Relaxed structures: Cmc21 WP2(010) on Cmc21 MoP2(010)

1 cell of WP2(010) on 1 of MoP2(010), with [100] along [100]; the film is strained by +0.4% and −0.5% in the plane and +0.1% along its normal. The learned potential PET-MAD placed the film on the substrate, for up to three pairs of terminations. DFT then relaxed up to 6 Å on each side of the interface, with the rest of the substrate held and the rest of the film rigid, and the same atoms of each slab alone.

The interface (6 Mo, 24 P and 6 W atoms), relaxed in r2SCAN+rVV10:
36
Lattice="3.1557 0 0 0 4.9901 0 0 0 46.08" pbc="T T F"
P 1.571 3.589 6.828
P 1.575 1.905 8.229
Mo 3.153 4.972 8.18
P 1.574 4.399 9.912
Mo 3.151 2.489 10.144
P 1.571 1.008 11.349
P 0 3.476 12.441
Mo 1.578 0 13.64
P 0 1.903 13.91
P 0 4.398 15.459
Mo 1.578 2.495 15.729
P 0 0.981 16.927
P 1.576 3.473 18.029
Mo 3.154 4.983 19.226
P 1.576 1.893 19.5
P 1.576 4.384 21.038
Mo 3.153 2.487 21.32
P 1.575 0.971 22.512
P 3.151 3.483 23.612
W 1.573 4.984 24.814
P 3.151 1.895 25.073
P 3.151 4.388 26.632
W 1.573 2.488 26.898
P 3.151 0.98 28.096
P 1.574 3.49 29.195
W 3.153 4.961 30.394
P 1.577 1.874 30.643
P 1.577 4.376 32.219
W 3.154 2.471 32.466
P 1.575 1.005 33.669
P 3.153 3.514 34.763
W 1.577 4.985 35.996
P 0.001 1.888 36.16
W 1.579 2.472 37.897
P 0.001 4.411 37.935
P 3.155 1.171 39.306

The slab of Cmc21 MoP2(010) alone (6 Mo and 12 P atoms), relaxed in r2SCAN+rVV10:
18
Lattice="3.1557 0 0 0 4.9901 0 0 0 28.8" pbc="T T F"
P 1.571 3.589 6.547
P 1.575 1.905 7.949
Mo 3.153 4.972 7.899
P 1.574 4.399 9.632
Mo 3.151 2.489 9.863
P 1.571 1.008 11.068
P 0 3.476 12.161
Mo 1.578 0 13.359
P 0 1.903 13.629
P 0 4.398 15.178
Mo 1.578 2.495 15.448
P 0 0.981 16.647
P 1.579 3.498 17.737
Mo 0.001 0.003 18.966
P 1.579 1.911 19.179
P 1.579 4.401 20.802
Mo 0.001 2.459 20.965
P 1.579 1.066 22.241

The strained slab of Cmc21 WP2(010) alone (12 P and 6 W atoms), relaxed in r2SCAN+rVV10:
18
Lattice="3.1557 0 0 0 4.9901 0 0 0 28.8" pbc="T T F"
P 3.154 3.608 6.524
W 1.576 4.954 7.882
P 3.154 1.922 7.982
P 3.154 4.412 9.647
W 1.576 2.505 9.843
P 3.154 1.015 11.078
P 1.573 3.494 12.164
W 3.151 4.965 13.364
P 1.575 1.878 13.613
P 1.575 4.38 15.188
W 3.152 2.475 15.435
P 1.573 1.009 16.638
P 3.152 3.518 17.733
W 1.575 4.989 18.965
P 3.155 1.892 19.129
W 1.577 2.476 20.867
P 3.154 4.415 20.905
P 3.153 1.175 22.276
